Relaxed structures from a DFT study of an O vacancy near the interface of amorphous HfO2 on amorphous InGaZn4O7

They can include metastable forms and reference structures, such as a clean host or a free molecule. Learned potentials proposed many of the starting structures, and made any amorphous part.

A periodic cell (Ga22Hf80In22O313Zn88, charge +1, net moment 1 μB), relaxed in HSE06:
525
Lattice="11 11 0 -11 11 0 0 0 26.5684" pbc="T T T"
O -6.611 8.608 0.117
O 4.406 8.613 0.078
O -0.041 7.11 0.548
O -0.043 18.108 0.528
O 2.958 6.476 0.624
O 2.955 17.468 0.634
In 1.488 2.507 0.856
O -4.223 8.953 0.897
O 6.788 8.974 0.88
O -1.284 9.487 0.882
In 1.481 13.502 0.851
O -1.271 20.495 0.871
Zn 0.159 10.779 1.038
Zn -3.652 7.084 1.1
Zn -3.676 18.097 1.066
Zn 0.176 21.784 1.052
O -4.831 5.53 1.32
Zn 2.86 8.381 1.347
O -4.842 16.539 1.306
Zn -8.146 8.364 1.402
Zn -5.114 12.774 1.421
Zn 5.897 12.788 1.413
O 1.318 4.476 1.459
O -9.148 9.948 1.547
O 1.866 9.968 1.483
In 8 10.512 1.538
O -5.848 10.959 1.526
O 5.157 10.975 1.489
O 1.296 15.465 1.466
In -3.017 10.494 1.56
Zn 4.4 6.005 1.936
O -0.128 1.582 2.024
O -0.129 12.567 2.016
Zn 4.412 17.007 1.952
Zn -0.822 7.906 2.186
Zn -7.684 11.049 2.196
Zn 3.324 11.06 2.168
Zn -0.813 18.918 2.159
O -3.196 12.405 2.302
O 7.817 12.422 2.276
Zn 5.552 9.182 2.449
Zn -5.454 9.134 2.474
O -8.382 12.854 2.491
O 2.623 12.859 2.485
O -5.638 14.219 2.577
O 5.397 14.209 2.603
O -2.126 15.081 2.625
O -2.106 4.095 2.71
Zn -4.087 4.349 2.709
Ga -1.699 13.327 2.747
Zn -4.107 15.333 2.669
O -2.562 18.218 2.732
Ga -1.698 2.333 2.777
O -2.562 7.218 2.783
O -6.765 7.805 2.848
O 4.252 7.833 2.795
Zn 1.471 5.169 3.216
Zn 1.478 16.156 3.218
O 3.45 5.461 3.627
O -3.953 9.928 3.57
O 7.063 9.949 3.559
O 3.454 16.422 3.619
O 0.11 17.491 3.645
Zn 0.974 1.822 3.734
O 0.117 6.492 3.683
Zn 0.988 12.829 3.727
In -7.28 14.213 3.745
In 3.74 14.195 3.752
O -0.723 9.15 3.926
O -0.758 20.144 3.93
O 3.993 10.562 4.015
In -1.961 16.652 4.034
In -1.962 5.68 4.134
O -7.03 10.558 4.05
Zn 8.201 8.602 4.331
O 1.717 3.524 4.441
Zn -2.784 8.635 4.403
Zn -5.224 11.194 4.392
Zn 5.793 11.205 4.412
O 1.735 14.512 4.449
O -1.06 1.826 4.519
Ga 3.696 7.146 4.48
O -1.036 12.853 4.488
Ga 3.652 18.073 4.546
O -3.919 4.85 4.637
O 2.213 8.343 4.646
O -3.915 15.835 4.589
O 2.182 19.32 4.616
Zn -0.855 10.917 4.728
Ga 0.417 7.934 4.795
Zn 10.112 10.889 4.802
Ga 0.39 18.927 4.773
O -5.998 13.061 5.037
O -9.74 11.281 5.125
O 1.281 11.308 5.143
O 5.013 13.053 5.064
Ga -8.285 10.007 5.199
Ga 2.751 10.046 5.202
Zn -4.638 14.337 5.484
Zn 6.365 14.338 5.514
O -2.764 18.14 5.595
O -2.74 7.172 5.67
O -5.965 7.377 5.706
O 5.05 7.411 5.673
O -0.971 15.89 5.763
Zn 1.002 4.642 5.938
O -0.991 4.927 5.873
Zn 1.046 15.636 5.939
Zn -4.523 17.113 6.012
Zn -1.454 3.029 6.107
Zn -4.487 6.126 6.084
O -2.085 10.424 6.133
Zn -1.438 14.006 6.089
O 8.983 10.359 6.275
O 2.327 17.038 6.346
O 2.253 6.01 6.447
O -5.001 10.834 6.388
O 6.06 10.842 6.397
O 0.043 7.936 6.584
O 0.044 18.882 6.578
Ga 1.177 1.319 6.677
Ga 1.182 12.36 6.696
O -3.242 13.401 6.735
Zn -5.653 8.969 6.761
Zn 5.372 8.984 6.777
Zn -6.348 12.292 6.763
Zn 4.684 12.268 6.798
O 7.772 13.385 6.779
O -7.743 9.48 6.919
O 3.381 9.603 6.899
Ga -3.324 11.49 6.947
O -5.642 15.522 6.884
O 5.36 15.501 6.912
O 0.432 2.948 6.954
Ga 7.724 11.469 7
O 0.433 13.996 6.982
In -1.565 17.445 7.153
In -1.551 6.564 7.324
Zn -0.803 9.586 7.394
O -8.155 12.118 7.437
O 2.853 12.174 7.447
Zn 3.689 5.268 7.505
Zn 3.698 16.275 7.498
Zn -0.719 20.464 7.519
Zn 1.958 18.597 7.591
Zn 1.885 7.536 7.66
O 0.168 0.242 7.782
O 0.105 11.331 7.78
O -3.364 5.514 8.005
O -3.355 16.499 7.996
O -4.666 8.328 8.364
O 6.363 8.344 8.383
In -4.417 14.644 8.411
In 6.583 14.648 8.438
Ga -8.37 10.44 8.492
Ga 2.673 10.457 8.486
O -5.768 13.018 8.492
O 5.263 12.995 8.536
O -0.335 16.611 8.648
Zn 0.648 3.904 8.73
O -0.311 5.593 8.738
O -1.604 8.4 8.765
O 1.467 9.074 8.822
O -3.321 11.238 8.755
O 7.73 11.21 8.813
Zn 0.641 14.961 8.789
O 2.61 4.128 8.946
O 3.52 6.888 8.898
O 2.613 15.148 8.918
O 3.468 17.904 8.895
O -1.562 19.134 8.935
O 1.405 20.058 8.878
Zn -7.673 13.341 9.222
Zn 3.328 13.349 9.21
Ga 0.248 0.953 9.478
Zn -6.363 8.349 9.472
Zn 4.636 8.361 9.503
Ga 0.255 11.987 9.51
In -4.26 6.446 9.618
O -6.823 10.239 9.601
O 4.198 10.253 9.632
Zn -5.257 11.506 9.566
Zn 5.766 11.498 9.635
In -4.293 17.453 9.583
O -0.31 2.613 9.84
In -3.298 9.326 9.806
In 7.713 9.315 9.884
O -8.956 11.742 9.88
O 2.052 11.756 9.856
O -0.234 13.682 9.951
O -5.634 15.884 10.035
O 5.34 15.903 10.034
Ga -0.972 17.597 10.026
In -0.052 8.975 10.298
O -0.886 10.909 10.408
O -3.624 14.101 10.374
O 7.357 14.137 10.424
In 3.325 5.499 10.478
Ga -0.721 5.94 10.47
O 10.152 10.891 10.457
Zn -2.786 12.315 10.466
Zn 8.237 12.375 10.472
In 3.291 16.499 10.458
In 0.174 20.1 10.584
O -2.569 6.126 10.886
O -4.933 7.98 10.861
O 6.104 7.989 10.876
O -2.55 17.087 10.869
O 0.513 7.152 11.07
O -4.144 10.961 11.088
O 6.927 10.982 11.144
O -6.923 13.105 11.058
O 4.027 13.148 11.069
O 0.401 18.078 11.159
Zn -5.398 14.345 11.372
Zn 5.554 14.37 11.378
O -2.067 8.869 11.489
In -7.601 11.024 11.543
Zn -2.421 15.235 11.494
O -2.019 19.87 11.535
In 3.318 11.006 11.557
Zn -2.576 4.283 11.652
O -0.577 4.573 11.724
Zn -0.243 2.643 11.805
O 1.59 9.808 11.929
Zn -0.345 13.654 11.893
O -9.322 9.79 11.974
O 2.306 4.622 12.101
O 3.729 6.939 12.055
O 2.141 15.675 12.051
O 3.769 17.851 12.114
Zn 2.058 7.958 12.163
Zn -1.579 10.595 12.262
Zn 9.337 10.651 12.302
O -1.97 12.543 12.323
O 9.065 12.626 12.324
Zn 2.233 18.992 12.275
Zn -8.257 13.692 12.411
Zn 2.666 13.73 12.36
Zn -2.67 7.386 12.558
Ga -5.786 7.945 12.578
Ga 5.17 7.975 12.595
O -6.296 9.715 12.59
O 4.723 9.762 12.581
Zn -2.679 18.383 12.562
Zn 0.482 16.639 12.935
O 1.023 1.836 12.991
Zn -4.633 10.795 12.956
Zn 6.354 10.82 12.992
O 0.997 12.829 12.959
Zn 0.542 5.469 13.093
O -5.852 15.026 13.168
O 5.108 15.056 13.167
O -4.427 7.044 13.442
O 6.573 7.058 13.413
O -2.786 15.113 13.439
O -7.265 11.933 13.471
O 3.704 11.938 13.472
O -2.835 4.123 13.572
Zn 3.486 5.11 13.648
Zn 3.422 16.136 13.615
Zn 1.047 10.865 13.699
O 1.409 7.126 13.78
Zn -9.951 10.913 13.773
O -4.47 12.639 13.791
O 6.519 12.664 13.791
O -1.335 17.624 13.778
O 1.436 18.198 13.794
O -1.427 6.661 13.892
O -0.784 9.96 13.888
Ga -2.746 13.296 13.874
Ga 8.253 13.299 13.901
Zn -4.476 16.104 13.901
O -0.774 20.995 13.899
Zn -4.532 5.098 13.991
O -3.83 9.61 14.291
O 7.203 9.624 14.293
O 2.919 14.227 14.341
O 2.951 3.2 14.406
Zn -0.235 8.122 14.355
Zn -0.242 19.144 14.373
O -0.08 15.273 14.478
Zn -6.921 10.273 14.641
Zn 4.073 10.277 14.62
O -0.081 4.274 14.651
O -6.478 8.223 14.744
O 4.536 8.212 14.702
Hf -6.194 13.254 14.697
Hf 4.77 13.263 14.667
O 2.188 9.726 14.891
O -8.814 9.752 14.931
Hf 1.129 2.708 15.006
Hf 1.112 13.711 14.959
O -1.68 12.537 15.171
O 9.307 12.54 15.198
Hf -1.715 16.233 15.281
Hf -1.73 5.272 15.365
Hf 2.591 7.724 15.423
Hf -2.245 10.334 15.378
Hf 8.772 10.321 15.42
O 3.078 16.766 15.45
O 3.113 5.767 15.456
Hf -4.484 7.862 15.547
Hf 6.539 7.854 15.521
Hf 2.601 18.728 15.469
O -3.74 5.906 15.627
O -10.04 11.882 15.645
O 0.989 11.871 15.581
O -3.712 16.89 15.555
O -6.225 11.709 16.033
O 4.771 11.715 16.013
O -5.903 14.78 16.049
O 5.066 14.788 16.035
O -2.519 8.357 16.115
O -2.483 19.316 16.07
O -2.817 3.767 16.231
O 0.664 7.938 16.171
O -2.812 14.736 16.151
O 0.661 18.95 16.172
O -3.454 11.473 16.544
O -0.731 9.999 16.613
O 7.551 11.467 16.558
O -0.745 20.977 16.699
O 1.831 3.329 16.814
O 1.809 14.331 16.773
Hf -9.688 10.278 16.907
Hf 1.323 10.29 16.859
O -5.624 6.596 17.018
O 5.433 6.595 16.992
O -5.111 9.121 17.03
O 5.899 9.124 16.992
O -1.183 16.991 17.03
Hf 3.389 4.646 17.141
O -1.184 6.042 17.142
Hf 3.362 15.645 17.133
O -8.076 8.804 17.211
O 2.928 8.785 17.178
Hf -2.262 13.078 17.215
Hf 8.734 13.084 17.236
Hf -4.382 15.731 17.343
Hf -4.419 4.72 17.377
Hf -0.885 8.05 17.475
Hf -0.858 18.966 17.503
Hf -5.139 11.091 17.674
Hf 5.848 11.092 17.656
O -0.756 14.506 18.023
O -0.76 3.519 18.055
O -9.066 11.708 18.112
O 1.956 11.718 18.062
Hf 4.508 7.944 18.167
Hf -6.51 7.954 18.201
O -0.844 1.04 18.31
O 3.004 6.254 18.321
O -0.841 12.033 18.284
O -3.731 13.903 18.312
O 7.23 13.866 18.324
O 2.963 17.255 18.315
Hf 0.903 2.322 18.516
Hf 0.904 13.306 18.495
O -6.087 15.305 18.491
O 4.87 15.276 18.496
O 0.344 9.411 18.64
O -3.334 5.808 18.733
O -3.28 16.838 18.701
O 0.416 20.299 18.678
O -2.241 8.682 18.921
O -2.231 19.667 18.906
O -6.256 9.912 18.986
O 4.747 9.888 18.955
O -3.491 11.324 19.003
O 7.488 11.299 19.011
O 2.336 3.828 19.191
Hf -1.465 5.107 19.186
O -5.884 12.52 19.21
O 5.084 12.495 19.204
O 2.307 14.818 19.172
Hf -1.416 16.101 19.158
O 0.179 17.685 19.18
O 0.314 6.881 19.328
Hf -1.634 10.622 19.571
Hf 9.338 10.611 19.569
O -5.364 7.442 19.843
O 5.639 7.421 19.822
Hf 1.846 5.694 20.08
Hf 4.168 14.234 20.081
Hf -6.79 14.269 20.078
Hf 1.815 16.686 20.055
Hf -3.337 7.713 20.302
Hf 7.673 7.676 20.272
Hf -3.775 13.012 20.318
Hf 7.188 12.992 20.314
O -2.367 3.642 20.37
Hf 1.067 8.773 20.371
O -2.334 14.628 20.378
O 0.619 2.049 20.52
Hf 4.354 10.972 20.547
O 0.637 12.992 20.5
Hf 1.133 19.887 20.454
O 2.74 7.566 20.649
O 2.398 10.31 20.566
O -8.582 10.398 20.604
Hf -6.616 11.022 20.568
O 2.731 18.582 20.616
O -0.073 4.694 20.724
O -0.051 15.656 20.737
O 8.966 12.135 20.842
O -2.023 6.415 20.916
O -2.01 12.126 20.852
O -2.025 17.386 20.926
O -0.13 21.401 21.049
O -0.126 10.337 21.053
O -5.087 14.441 21.102
O 5.877 14.419 21.1
O 3.563 4.993 21.197
O -7.646 12.725 21.174
O 3.327 12.666 21.172
O 3.529 15.976 21.17
O -2.654 9.522 21.288
O 8.358 9.518 21.272
O -4.823 11.537 21.437
O 6.153 11.521 21.424
Hf -1.018 2.751 21.573
Hf -0.971 13.738 21.564
Hf -6.31 7.408 21.676
Hf 4.696 7.382 21.662
Hf 1.581 11.714 21.835
O 4.723 9.441 21.875
O -6.284 9.465 21.889
Hf -9.41 11.816 21.852
O -0.045 18.989 22.032
O -0.047 7.98 22.063
O 6.721 7.982 22.134
O -4.294 7.993 22.165
O 1.395 5.923 22.313
O 1.389 16.944 22.297
Hf -0.787 5.903 22.453
Hf -0.788 16.882 22.45
O -5.278 5.895 22.633
O 5.747 5.893 22.641
Hf -4.406 10.046 22.721
Hf 6.609 10.03 22.688
O -3.164 13.533 22.672
O 7.842 13.549 22.654
Hf -1.104 20.874 22.84
O 1.713 3.204 22.945
Hf -1.113 9.866 22.852
O -0.157 12.152 22.94
O -0.16 1.172 22.958
O -9.404 9.714 22.97
O 1.62 9.722 23.004
O 1.719 14.252 22.962
Hf -4.462 15.074 22.974
Hf 6.522 15.081 22.957
Hf 2.924 4.647 23.129
Hf 2.934 15.681 23.12
O -0.71 3.955 23.197
O -0.709 14.94 23.195
O 3.55 18.288 23.349
O -2.74 5.499 23.414
O 3.569 7.291 23.353
Hf 1.54 7.704 23.45
O -2.73 16.485 23.43
O 8.287 10.895 23.54
Hf 1.517 18.699 23.455
O -2.718 10.883 23.564
O -6.39 14.486 23.63
O 4.605 14.494 23.623
O -2.166 8.272 23.789
O -8.594 11.973 23.767
O 2.361 11.994 23.776
O -2.161 19.279 23.771
Hf -3.89 7.082 24.098
Hf -3.884 18.082 24.074
O -5.278 11.594 24.234
O 5.727 11.61 24.224
Hf 0.506 2.48 24.511
O -0.038 6.724 24.471
O -4.95 8.894 24.497
O 6.074 8.903 24.47
Hf 0.533 13.465 24.491
O -0.053 17.723 24.458
Hf -3.247 12.508 24.647
Hf 7.742 12.511 24.629
O -0.222 9.672 24.743
O -0.216 20.673 24.731
O 2.456 5.668 24.837
Hf 4.053 12.891 24.844
O 2.442 16.689 24.84
Zn -1.883 4.155 24.882
Hf -6.938 12.88 24.855
O 7.166 14.583 24.946
Zn -1.866 15.139 24.888
Hf -9.162 10.435 24.968
Hf 1.841 10.431 24.989
O -3.822 14.573 24.966
O -1.476 2.113 25.108
O -1.462 13.095 25.104
O -5.405 6.124 25.249
O 5.609 6.121 25.241
O 2.143 8.407 25.271
O 2.151 19.426 25.262
Hf 3.914 7.149 25.437
Hf -7.099 7.161 25.451
O 2.38 2.904 25.584
Hf -1.144 8.093 25.64
O 2.388 13.909 25.594
Hf -1.149 19.096 25.628
O -0.032 4.12 25.735
O 3.665 11.026 25.737
O -0.021 15.106 25.73
O -7.345 11.023 25.762
O -2.801 6.986 25.904
O -2.805 17.997 25.887
O 0.821 0.877 26.041
Hf 5.564 10.191 26.028
O 0.821 11.879 26.044
Hf -5.45 10.18 26.059
Zn -5.097 15.398 26.247
O -3.73 11.385 26.314
O 7.286 11.389 26.291
Zn 5.902 15.402 26.252
Hf 1.094 5.639 26.39
O -5.897 13.601 26.376
O 5.102 13.606 26.369
Hf 1.091 16.625 26.396
